Relaxed structures from a DFT study of P2 adsorbed on Si-terminated IrSi(011) (axes b < a < c)

They can include metastable forms and reference structures, such as a clean host or a free molecule. Learned potentials proposed many of the starting structures, and made any amorphous part.

A slab (Ir48P2Si48), relaxed in rev-vdW-DF2 with the first 48 atoms held:
98
Lattice="13.176 0 0 -5.5698 11.9409 0 0 0 22.5" pbc="T T F"
Si 6.923 2.416 6
Si -0.296 2.818 6
Si 2.237 5.401 6
Si 8.194 5.803 6
Si -2.449 8.386 6
Si 3.507 8.788 6
Si 6.04 11.371 6
Si -1.179 11.774 6
Ir 0.398 0.6 6.788
Ir 4.62 2.107 6.788
Ir 8.888 3.585 6.788
Ir -0.066 5.092 6.788
Ir 4.201 6.571 6.788
Ir 8.423 8.078 6.788
Ir -0.485 9.556 6.788
Ir 3.737 11.063 6.788
Ir 6.696 0.194 7.05
Ir 10.963 1.672 7.05
Ir 2.009 3.179 7.05
Ir 6.277 4.657 7.05
Ir -2.677 6.164 7.05
Ir 1.59 7.643 7.05
Ir 5.812 9.15 7.05
Ir -3.096 10.628 7.05
Si 2.703 0.961 7.837
Si 8.66 1.364 7.837
Si 11.193 3.947 7.837
Si 3.973 4.349 7.837
Si 6.506 6.932 7.837
Si -0.713 7.334 7.837
Si 1.82 9.917 7.837
Si 7.777 10.319 7.837
Si 12.434 0.724 8.916
Si 5.215 1.126 8.916
Si 7.747 3.709 8.916
Si 0.528 4.111 8.916
Si 3.061 6.694 8.916
Si 9.018 7.096 8.916
Si -1.625 9.68 8.916
Si 4.331 10.082 8.916
Ir 10.131 0.415 9.704
Ir 1.222 1.894 9.704
Ir 5.444 3.401 9.704
Ir 9.712 4.879 9.704
Ir 0.758 6.386 9.704
Ir 5.025 7.864 9.704
Ir -3.929 9.371 9.704
Ir 0.339 10.849 9.704
Ir 7.528 1.509 9.921
Ir -1.377 2.977 9.917
Ir 2.838 4.492 9.918
Ir 2.426 8.949 9.923
Ir 6.641 10.468 9.91
Ir 7.13 6 9.963
Ir -1.843 7.457 9.968
Ir -2.268 11.93 9.966
Si 3.507 2.288 10.745
Si 9.519 2.649 10.742
Si -1.165 5.242 10.732
Si 7.307 8.279 10.721
Si 2.636 11.234 10.743
Si -4.562 11.621 10.736
Si 4.827 5.635 10.752
Si 0.13 8.629 10.758
Si -3.2 8.466 11.797
Si 0.123 2.165 11.884
Si 6.141 2.511 11.886
Si 8.647 5.124 11.871
Si 1.443 5.497 11.867
Si 3.904 8.104 11.874
Si -0.753 11.102 11.885
Si 5.284 11.455 11.888
Ir 6.859 0.292 12.593
Ir 11.01 1.85 12.611
Ir 2.151 3.295 12.608
Ir 6.3 4.832 12.615
Ir 1.58 7.857 12.583
Ir 5.97 9.21 12.587
Ir -3.021 10.746 12.748
Ir 4.188 1.344 12.789
Ir 8.395 2.883 12.797
Ir -0.526 4.373 12.823
Ir 3.67 5.864 12.797
Ir 3.33 10.303 12.797
Ir 7.54 11.833 12.817
Ir -2.578 6.335 12.926
Ir 7.982 7.265 12.854
Ir -0.989 8.864 13.05
Si 9.122 0.642 13.408
Si 1.867 1.092 13.44
Si 4.42 3.626 13.415
Si 8.177 9.598 13.396
Si 10.353 4.011 13.475
Si -0.198 6.602 13.476
Si 5.627 7.018 13.451
Si 1.027 10.042 13.461
P 9.477 7.425 14.685
P -2.569 9.438 14.717

A slab (Ir48P2Si48), relaxed in rev-vdW-DF2 with the first 48 atoms held:
98
Lattice="13.176 0 0 -5.5698 11.9409 0 0 0 22.5" pbc="T T F"
Si 6.923 2.416 6
Si -0.296 2.818 6
Si 2.237 5.401 6
Si 8.194 5.803 6
Si -2.449 8.386 6
Si 3.507 8.788 6
Si 6.04 11.371 6
Si -1.179 11.774 6
Ir 0.398 0.6 6.788
Ir 4.62 2.107 6.788
Ir 8.888 3.585 6.788
Ir -0.066 5.092 6.788
Ir 4.201 6.571 6.788
Ir 8.423 8.078 6.788
Ir -0.485 9.556 6.788
Ir 3.737 11.063 6.788
Ir 6.696 0.194 7.05
Ir 10.963 1.672 7.05
Ir 2.009 3.179 7.05
Ir 6.277 4.657 7.05
Ir -2.677 6.164 7.05
Ir 1.59 7.643 7.05
Ir 5.812 9.15 7.05
Ir -3.096 10.628 7.05
Si 2.703 0.961 7.837
Si 8.66 1.364 7.837
Si 11.193 3.947 7.837
Si 3.973 4.349 7.837
Si 6.506 6.932 7.837
Si -0.713 7.334 7.837
Si 1.82 9.917 7.837
Si 7.777 10.319 7.837
Si 12.434 0.724 8.916
Si 5.215 1.126 8.916
Si 7.747 3.709 8.916
Si 0.528 4.111 8.916
Si 3.061 6.694 8.916
Si 9.018 7.096 8.916
Si -1.625 9.68 8.916
Si 4.331 10.082 8.916
Ir 10.131 0.415 9.704
Ir 1.222 1.894 9.704
Ir 5.444 3.401 9.704
Ir 9.712 4.879 9.704
Ir 0.758 6.386 9.704
Ir 5.025 7.864 9.704
Ir -3.929 9.371 9.704
Ir 0.339 10.849 9.704
Ir -1.377 2.978 9.923
Ir 2.838 4.498 9.911
Ir -1.845 7.48 9.921
Ir 2.426 8.947 9.917
Ir 6.642 10.462 9.918
Ir 3.328 0.03 9.964
Ir 7.53 1.487 9.968
Ir 7.106 5.96 9.964
Si 3.502 2.31 10.722
Si -1.167 5.263 10.743
Si 4.811 5.651 10.737
Si 7.31 8.258 10.745
Si 0.147 8.619 10.742
Si 2.639 11.212 10.732
Si 9.503 2.658 10.758
Si -4.546 11.606 10.752
Si 6.173 2.493 11.797
Si 0.101 2.134 11.875
Si 8.621 5.132 11.885
Si 1.481 5.484 11.889
Si 3.925 8.135 11.884
Si -3.233 8.48 11.886
Si -0.725 11.094 11.872
Si 5.245 11.467 11.867
Ir 10.953 1.886 12.584
Ir 2.167 3.24 12.59
Ir -2.514 6.262 12.594
Ir 1.637 7.82 12.61
Ir 5.954 9.265 12.607
Ir -3.074 10.802 12.615
Ir 6.351 4.774 12.741
Ir -0.474 4.332 12.797
Ir 3.736 5.861 12.818
Ir 7.99 7.314 12.79
Ir -0.978 8.853 12.797
Ir 3.277 10.344 12.823
Ir 7.473 11.834 12.796
Ir 6.795 0.364 12.932
Ir 4.179 1.293 12.852
Ir 8.382 2.893 13.049
Si 4.375 3.626 13.398
Si -0.251 6.612 13.408
Si 5.67 7.061 13.44
Si 8.222 9.596 13.414
Si 9.175 0.631 13.478
Si 1.824 1.046 13.452
Si 10.399 4.071 13.461
Si 0.98 9.98 13.476
P 5.671 1.458 14.685
P 6.801 3.47 14.714

A slab (Ir48P2Si48), relaxed in rev-vdW-DF2 with the first 48 atoms held:
98
Lattice="13.176 0 0 -5.5698 11.9409 0 0 0 22.5" pbc="T T F"
Si 6.923 2.416 6
Si -0.296 2.818 6
Si 2.237 5.401 6
Si 8.194 5.803 6
Si -2.449 8.386 6
Si 3.507 8.788 6
Si 6.04 11.371 6
Si -1.179 11.774 6
Ir 0.398 0.6 6.788
Ir 4.62 2.107 6.788
Ir 8.888 3.585 6.788
Ir -0.066 5.092 6.788
Ir 4.201 6.571 6.788
Ir 8.423 8.078 6.788
Ir -0.485 9.556 6.788
Ir 3.737 11.063 6.788
Ir 6.696 0.194 7.05
Ir 10.963 1.672 7.05
Ir 2.009 3.179 7.05
Ir 6.277 4.657 7.05
Ir -2.677 6.164 7.05
Ir 1.59 7.643 7.05
Ir 5.812 9.15 7.05
Ir -3.096 10.628 7.05
Si 2.703 0.961 7.837
Si 8.66 1.364 7.837
Si 11.193 3.947 7.837
Si 3.973 4.349 7.837
Si 6.506 6.932 7.837
Si -0.713 7.334 7.837
Si 1.82 9.917 7.837
Si 7.777 10.319 7.837
Si 12.434 0.724 8.916
Si 5.215 1.126 8.916
Si 7.747 3.709 8.916
Si 0.528 4.111 8.916
Si 3.061 6.694 8.916
Si 9.018 7.096 8.916
Si -1.625 9.68 8.916
Si 4.331 10.082 8.916
Ir 10.131 0.415 9.704
Ir 1.222 1.894 9.704
Ir 5.444 3.401 9.704
Ir 9.712 4.879 9.704
Ir 0.758 6.386 9.704
Ir 5.025 7.864 9.704
Ir -3.929 9.371 9.704
Ir 0.339 10.849 9.704
Ir 7.534 1.515 9.923
Ir -1.381 2.976 9.918
Ir 7.112 5.957 9.914
Ir -1.846 7.47 9.914
Ir 2.426 8.949 9.913
Ir -2.254 11.934 9.899
Ir 2.837 4.482 9.956
Ir 6.664 10.491 9.957
Si 3.505 2.271 10.739
Si 4.829 5.635 10.748
Si 7.317 8.241 10.741
Si 0.131 8.624 10.738
Si 2.62 11.233 10.737
Si -4.531 11.631 10.732
Si 9.511 2.649 10.768
Si -1.154 5.238 10.755
Si 0.119 2.129 11.836
Si 6.129 2.521 11.88
Si 8.593 5.127 11.879
Si 1.435 5.48 11.886
Si 3.9 8.113 11.884
Si -3.245 8.442 11.877
Si -0.789 11.107 11.871
Si 5.196 11.454 11.863
Ir -3.115 10.799 12.523
Ir 6.827 0.303 12.581
Ir 10.979 1.855 12.622
Ir 6.296 4.842 12.619
Ir -2.49 6.23 12.553
Ir 1.593 7.822 12.586
Ir 5.953 9.227 12.579
Ir 2.085 3.282 12.736
Ir 4.176 1.36 12.798
Ir 8.364 2.882 12.828
Ir 3.676 5.861 12.789
Ir 8.004 7.312 12.8
Ir -1.015 8.857 12.79
Ir 3.291 10.306 12.803
Ir 7.389 11.818 12.792
Ir -0.504 4.335 13.058
Si 9.071 0.646 13.431
Si 4.419 3.631 13.438
Si 10.319 4.047 13.447
Si -0.281 6.657 13.449
Si 5.649 7.03 13.415
Si 8.214 9.596 13.424
Si 0.956 10.027 13.408
Si 1.972 0.94 13.615
P 0.703 3.164 14.668
P 0.181 0.986 14.924

A slab (Ir48P2Si48), relaxed in rev-vdW-DF2 with the first 48 atoms held:
98
Lattice="13.176 0 0 -5.5698 11.9409 0 0 0 22.5" pbc="T T F"
Si 6.923 2.416 6
Si -0.296 2.818 6
Si 2.237 5.401 6
Si 8.194 5.803 6
Si -2.449 8.386 6
Si 3.507 8.788 6
Si 6.04 11.371 6
Si -1.179 11.774 6
Ir 0.398 0.6 6.788
Ir 4.62 2.107 6.788
Ir 8.888 3.585 6.788
Ir -0.066 5.092 6.788
Ir 4.201 6.571 6.788
Ir 8.423 8.078 6.788
Ir -0.485 9.556 6.788
Ir 3.737 11.063 6.788
Ir 6.696 0.194 7.05
Ir 10.963 1.672 7.05
Ir 2.009 3.179 7.05
Ir 6.277 4.657 7.05
Ir -2.677 6.164 7.05
Ir 1.59 7.643 7.05
Ir 5.812 9.15 7.05
Ir -3.096 10.628 7.05
Si 2.703 0.961 7.837
Si 8.66 1.364 7.837
Si 11.193 3.947 7.837
Si 3.973 4.349 7.837
Si 6.506 6.932 7.837
Si -0.713 7.334 7.837
Si 1.82 9.917 7.837
Si 7.777 10.319 7.837
Si 12.434 0.724 8.916
Si 5.215 1.126 8.916
Si 7.747 3.709 8.916
Si 0.528 4.111 8.916
Si 3.061 6.694 8.916
Si 9.018 7.096 8.916
Si -1.625 9.68 8.916
Si 4.331 10.082 8.916
Ir 10.131 0.415 9.704
Ir 1.222 1.894 9.704
Ir 5.444 3.401 9.704
Ir 9.712 4.879 9.704
Ir 0.758 6.386 9.704
Ir 5.025 7.864 9.704
Ir -3.929 9.371 9.704
Ir 0.339 10.849 9.704
Ir 7.519 1.498 9.905
Ir -1.378 2.966 9.907
Ir 2.832 4.488 9.897
Ir 7.108 5.956 9.914
Ir -1.853 7.471 9.906
Ir 2.418 8.936 9.913
Ir -2.25 11.931 9.935
Ir 6.654 10.487 9.958
Si 3.504 2.286 10.708
Si 9.496 2.643 10.732
Si -1.172 5.248 10.716
Si 4.811 5.629 10.739
Si 7.311 8.241 10.711
Si 0.121 8.612 10.74
Si 2.617 11.22 10.721
Si -4.525 11.619 10.703
Si 0.095 2.035 11.893
Si 6.117 2.462 11.878
Si 8.561 5.049 11.87
Si 1.413 5.443 11.873
Si 3.852 8.047 11.886
Si -3.305 8.418 11.882
Si -0.809 11.03 11.861
Si 5.174 11.372 11.86
Ir 10.944 1.785 12.542
Ir 2.127 3.226 12.523
Ir -2.554 6.196 12.535
Ir 5.902 9.137 12.528
Ir -3.118 10.74 12.55
Ir 6.809 0.239 12.551
Ir 6.25 4.781 12.579
Ir 1.554 7.772 12.59
Ir 4.163 1.28 12.725
Ir 7.954 7.224 12.722
Ir 7.397 11.667 12.722
Ir 8.349 2.826 12.798
Ir -0.522 4.258 12.759
Ir 3.641 5.804 12.783
Ir -1.041 8.8 12.796
Ir 3.257 10.249 12.779
Si 9.06 0.587 13.41
Si 4.37 3.557 13.403
Si 10.331 3.987 13.399
Si -0.319 6.542 13.408
Si 5.614 6.967 13.423
Si 0.929 9.971 13.418
Si 1.896 1.064 13.527
Si 8.097 9.442 13.584
P -3.562 10.345 14.943
P 0.522 0.15 15.007

A slab (Ir48P2Si48), relaxed in rev-vdW-DF2 with the first 48 atoms held:
98
Lattice="13.176 0 0 -5.5698 11.9409 0 0 0 22.5" pbc="T T F"
Si 6.923 2.416 6
Si -0.296 2.818 6
Si 2.237 5.401 6
Si 8.194 5.803 6
Si -2.449 8.386 6
Si 3.507 8.788 6
Si 6.04 11.371 6
Si -1.179 11.774 6
Ir 0.398 0.6 6.788
Ir 4.62 2.107 6.788
Ir 8.888 3.585 6.788
Ir -0.066 5.092 6.788
Ir 4.201 6.571 6.788
Ir 8.423 8.078 6.788
Ir -0.485 9.556 6.788
Ir 3.737 11.063 6.788
Ir 6.696 0.194 7.05
Ir 10.963 1.672 7.05
Ir 2.009 3.179 7.05
Ir 6.277 4.657 7.05
Ir -2.677 6.164 7.05
Ir 1.59 7.643 7.05
Ir 5.812 9.15 7.05
Ir -3.096 10.628 7.05
Si 2.703 0.961 7.837
Si 8.66 1.364 7.837
Si 11.193 3.947 7.837
Si 3.973 4.349 7.837
Si 6.506 6.932 7.837
Si -0.713 7.334 7.837
Si 1.82 9.917 7.837
Si 7.777 10.319 7.837
Si 12.434 0.724 8.916
Si 5.215 1.126 8.916
Si 7.747 3.709 8.916
Si 0.528 4.111 8.916
Si 3.061 6.694 8.916
Si 9.018 7.096 8.916
Si -1.625 9.68 8.916
Si 4.331 10.082 8.916
Ir 10.131 0.415 9.704
Ir 1.222 1.894 9.704
Ir 5.444 3.401 9.704
Ir 9.712 4.879 9.704
Ir 0.758 6.386 9.704
Ir 5.025 7.864 9.704
Ir -3.929 9.371 9.704
Ir 0.339 10.849 9.704
Ir 7.522 1.506 9.899
Ir -1.384 2.972 9.93
Ir 2.844 4.488 9.915
Ir 7.112 5.961 9.918
Ir -1.843 7.48 9.919
Ir 2.427 8.943 9.923
Ir 6.648 10.464 9.912
Ir -2.267 11.937 9.919
Si -1.171 5.26 10.731
Si 7.322 8.241 10.73
Si 2.663 11.232 10.702
Si 3.533 2.25 10.78
Si 9.501 2.643 10.785
Si 4.819 5.633 10.757
Si 0.147 8.609 10.762
Si -4.557 11.603 10.757
Si 6.122 2.549 11.827
Si -0.81 11.072 11.825
Si 0.092 2.118 11.883
Si 8.593 5.094 11.889
Si 1.455 5.483 11.887
Si 3.882 8.084 11.89
Si -3.241 8.462 11.88
Si 5.219 11.441 11.861
Ir 6.798 0.319 12.456
Ir 5.944 9.236 12.549
Ir 10.947 1.801 12.641
Ir 2.196 3.232 12.559
Ir 6.279 4.845 12.618
Ir -2.528 6.236 12.575
Ir 1.582 7.808 12.642
Ir -3.093 10.802 12.604
Ir -0.489 4.304 12.773
Ir 3.677 5.854 12.823
Ir 7.992 7.309 12.79
Ir -1.009 8.865 12.79
Ir 3.246 10.276 12.751
Ir 7.472 11.826 12.82
Ir 8.353 2.88 12.869
Ir 4.228 1.317 13.053
Si 1.857 1.046 13.438
Si 10.361 4.017 13.431
Si -0.289 6.593 13.413
Si 5.656 7.037 13.419
Si 8.199 9.584 13.414
Si 4.415 3.642 13.465
Si 0.954 10.024 13.568
Si 9.253 0.468 13.681
P 5.685 0.156 14.616
P 7.521 1.475 14.69
